Relaxed crystal structures

Hf2Nb3BC4 (Cmcm), relaxed in r2SCAN:
{"group": "Cmcm", "cell": {"a": 3.238, "b": 45.488, "c": 3.206}, "sites": [["Nb", "4c", 0, 0.0284, 0.25], ["Nb", "4c", 0, 0.424, 0.25], ["Hf", "4c", 0, 0.1245, 0.25], ["Nb", "4c", 0, 0.3258, 0.25], ["Hf", "4c", 0, 0.2245, 0.25], ["B", "4c", 0, 0.489, 0.25], ["C", "4c", 0, 0.075, 0.25], ["C", "4c", 0, 0.3753, 0.25], ["C", "4c", 0, 0.1747, 0.25], ["C", "4c", 0, 0.2761, 0.25]]}

Hf9B2C8 (R-3m), relaxed in r2SCAN:
{"group": "R-3m", "cell": {"a": 3.263, "c": 74.778}, "sites": [["Hf", "3a", 0, 0, 0], ["Hf", "6c", 0, 0, 0.3693], ["Hf", "6c", 0, 0, 0.7385], ["Hf", "6c", 0, 0, 0.1076], ["Hf", "6c", 0, 0, 0.4763], ["C", "6c", 0, 0, 0.6846], ["C", "6c", 0, 0, 0.0538], ["C", "6c", 0, 0, 0.4231], ["C", "6c", 0, 0, 0.7924], ["B", "6c", 0, 0, 0.1657]]}

Hf4Nb5B2C8 (R-3m), relaxed in r2SCAN:
{"group": "R-3m", "cell": {"a": 3.198, "c": 73.306}, "sites": [["Nb", "3a", 0, 0, 0], ["Hf", "6c", 0, 0, 0.3693], ["Nb", "6c", 0, 0, 0.7386], ["Hf", "6c", 0, 0, 0.1085], ["Nb", "6c", 0, 0, 0.4779], ["C", "6c", 0, 0, 0.6842], ["C", "6c", 0, 0, 0.0546], ["C", "6c", 0, 0, 0.4231], ["C", "6c", 0, 0, 0.7932], ["B", "6c", 0, 0, 0.1666]]}

Hf2Nb2BC3 (P4/mmm), relaxed in r2SCAN:
{"group": "P4/mmm", "cell": {"a": 4.586, "c": 4.59}, "sites": [["Hf", "1a", 0, 0, 0], ["Hf", "1c", 0.5, 0.5, 0], ["Nb", "2e", 0, 0.5, 0.5], ["B", "1d", 0.5, 0.5, 0.5], ["C", "1b", 0, 0, 0.5], ["C", "2f", 0, 0.5, 0]]}

HfNbB2 (P4/mmm), relaxed in r2SCAN:
{"group": "P4/mmm", "cell": {"a": 3.329, "c": 4.704}, "sites": [["Hf", "1a", 0, 0, 0], ["Nb", "1d", 0.5, 0.5, 0.5], ["B", "1b", 0, 0, 0.5], ["B", "1c", 0.5, 0.5, 0]]}

Hf5Zr4B2C8 (R-3m), relaxed in r2SCAN:
{"group": "R-3m", "cell": {"a": 3.284, "c": 75.31}, "sites": [["Hf", "3a", 0, 0, 0], ["Hf", "6c", 0, 0, 0.369], ["Zr", "6c", 0, 0, 0.7382], ["Hf", "6c", 0, 0, 0.1073], ["Zr", "6c", 0, 0, 0.4761], ["C", "6c", 0, 0, 0.6844], ["C", "6c", 0, 0, 0.0532], ["C", "6c", 0, 0, 0.4231], ["C", "6c", 0, 0, 0.7919], ["B", "6c", 0, 0, 0.1659]]}
